Relaxed structures: P21/c PrCuS2(001) on P21/m V2O5(001)

1 cell of PrCuS2(001) on 2 of V2O5(001), with [100] along [100]; the film is strained by −1.7% and −4.3% in the plane and +3.1% along its normal. The learned potential PET-MAD placed the film on the substrate, for up to three pairs of terminations. DFT then relaxed up to 6 Å on each side of the interface, with the rest of the substrate held and the rest of the film rigid, and the same atoms of each slab alone.

The interface (14 Cu, 60 O, 14 Pr, 28 S and 24 V atoms), relaxed in r2SCAN+rVV10:
140
Lattice="0 6.2482 0 -7.0981 0 0 0 0 60.48" pbc="T T F"
O -4.433 1.88 7.264
O -0.884 1.88 7.264
O -4.438 5.883 8.646
O -0.889 5.883 8.646
V -4.435 1.484 8.768
V -0.886 1.484 8.768
O -6.213 1.509 9.38
O -2.664 1.509 9.38
O -4.439 3.382 9.51
O -0.889 3.382 9.51
V -4.439 4.907 10.066
V -0.89 4.907 10.066
O -6.213 5.21 10.527
O -2.664 5.21 10.527
O -4.439 0.82 11.008
O -0.89 0.82 11.008
V -6.215 1.134 11.454
V -2.665 1.134 11.454
O -6.213 2.663 11.983
O -2.664 2.663 11.983
O -4.439 4.529 12.155
O -0.89 4.529 12.155
V -6.214 4.567 12.759
V -2.665 4.567 12.759
O -6.211 0.152 12.885
O -2.662 0.152 12.885
O -4.436 1.953 14.256
O -0.887 1.953 14.256
O -6.211 4.147 14.266
O -2.662 4.147 14.266
O -4.436 5.948 15.637
O -0.887 5.948 15.637
V -4.436 1.554 15.781
V -0.887 1.554 15.781
O -6.211 1.559 16.381
O -2.662 1.559 16.381
O -4.436 3.425 16.535
O -0.887 3.425 16.535
V -4.436 4.974 17.067
V -0.887 4.974 17.067
O -6.211 5.287 17.538
O -2.662 5.287 17.538
O -4.436 0.85 17.981
O -0.887 0.85 17.981
V -6.211 1.163 18.452
V -2.662 1.163 18.452
O -6.211 2.712 18.983
O -2.662 2.712 18.983
O -4.436 4.577 19.137
O -0.887 4.577 19.137
V -6.211 4.583 19.738
V -2.662 4.583 19.738
O -6.211 0.189 19.882
O -2.662 0.189 19.882
O -4.436 1.99 21.252
O -0.887 1.99 21.252
O -6.211 4.184 21.263
O -2.662 4.184 21.263
O -4.445 6.018 22.674
O -0.855 6.013 22.69
V -4.431 1.638 22.771
V -0.881 1.666 22.776
O -6.21 1.613 23.404
O -2.644 1.62 23.38
O -4.446 3.486 23.515
O -0.855 3.496 23.548
V -4.42 5.023 24.065
V -0.876 5.049 24.078
O -6.207 5.34 24.635
O -2.639 5.307 24.56
O -4.428 0.937 24.995
O -0.873 0.904 25.064
V -6.199 1.238 25.397
V -2.659 1.298 25.405
O -6.199 2.741 26.006
O -2.66 2.814 25.996
O -4.427 4.66 26.061
O -0.861 4.694 26.281
V -6.165 4.707 26.726
V -2.686 4.739 26.707
O -2.737 0.286 26.845
O -6.084 0.277 27.03
O -5.904 4.027 28.185
O -2.938 4.39 28.269
S -1.333 2.111 28.666
Pr -5.828 1.687 29.089
Cu -1.513 0.742 30.385
S -6.945 5.474 30.414
Pr -2.27 3.991 30.533
S -3.671 0.253 30.6
S -4.711 3.09 31.754
Cu -5.121 5.304 31.84
S -0.763 2.109 32.08
Cu -0.354 6.142 32.563
Pr -3.117 1.33 33.39
S -1.945 4.931 33.723
S -5.494 6.113 34.039
Pr -6.575 3.48 34.107
Cu -3.86 4.948 35.161
S -1.136 1.629 35.545
S -4.287 2.765 35.563
Cu -1.563 5.694 35.95
Pr -5.914 0.873 36.961
S -7.039 4.511 37.14
S -3.507 5.677 37.466
Pr -2.355 3.083 37.652
Cu -5.123 4.497 38.662
S -0.765 1.173 39.046
S -4.659 2.316 39.066
Cu -0.299 5.239 39.458
Pr -3.069 0.409 40.459
S -1.92 4.06 40.652
S -5.482 5.228 40.973
Pr -6.608 2.612 41.151
Cu -3.86 4.041 42.166
S -1.136 0.722 42.551
S -4.287 1.858 42.569
Cu -1.563 4.787 42.956
Pr -5.914 6.214 43.967
S -7.039 3.604 44.146
S -3.507 4.769 44.471
Pr -2.355 2.176 44.658
Cu -5.123 3.59 45.668
S -0.765 0.266 46.052
S -4.659 1.409 46.072
Cu -0.299 4.332 46.463
Pr -3.048 5.763 47.504
S -1.931 3.155 47.638
S -5.483 4.334 47.951
Pr -6.636 1.711 48.164
Cu -3.911 3.183 49.202
S -4.328 0.947 49.625
S -1.077 6.082 49.693
Cu -1.558 3.857 49.855
Pr -5.832 5.264 51.136
S -0.177 2.842 51.347
S -3.438 3.834 51.404
Cu -5.174 2.215 51.531
Pr -2.47 1.167 51.739
S -4.814 0.636 53.141

The strained slab of P21/c PrCuS2(001) alone (14 Cu, 14 Pr and 28 S atoms), relaxed in r2SCAN+rVV10:
56
Lattice="0 6.2482 0 -7.0981 0 0 0 0 38.4" pbc="T T F"
S -1.235 2.493 6.946
Pr -6.018 1.863 8.312
Cu -1.618 0.785 8.363
S -6.96 5.488 8.637
S -3.701 0.203 8.718
Pr -2.22 4.053 9.007
Cu -5.098 5.439 10.196
S -4.612 3.214 10.348
S -0.715 2.114 10.456
Cu -0.339 6.123 10.825
Pr -3.059 1.34 11.826
S -1.905 4.967 12.057
S -5.452 6.172 12.412
Pr -6.552 3.555 12.539
Cu -3.821 4.983 13.548
S -1.096 1.665 13.933
S -4.248 2.8 13.951
Cu -1.523 5.73 14.338
Pr -5.874 0.909 15.348
S -7 4.547 15.528
S -3.467 5.712 15.854
Pr -2.315 3.119 16.04
Cu -5.083 4.533 17.05
S -0.726 1.208 17.434
S -4.62 2.351 17.454
Cu -0.26 5.274 17.845
Pr -3.03 0.444 18.847
S -1.88 4.095 19.04
S -5.442 5.264 19.361
Pr -6.568 2.648 19.538
Cu -3.821 4.076 20.554
S -1.096 0.758 20.938
S -4.248 1.893 20.957
Cu -1.523 4.823 21.344
Pr -5.874 0.002 22.354
S -7 3.64 22.534
S -3.467 4.805 22.859
Pr -2.315 2.212 23.046
Cu -5.083 3.626 24.055
S -0.726 0.301 24.439
S -4.62 1.444 24.459
Cu -0.26 4.367 24.851
Pr -3.008 5.798 25.892
S -1.892 3.19 26.026
S -5.443 4.369 26.339
Pr -6.596 1.746 26.551
Cu -3.872 3.218 27.59
S -4.289 0.983 28.013
S -1.038 6.117 28.081
Cu -1.519 3.892 28.242
Pr -5.792 5.299 29.524
S -0.137 2.878 29.734
S -3.398 3.869 29.792
Cu -5.134 2.251 29.919
Pr -2.43 1.202 30.127
S -4.775 0.671 31.528
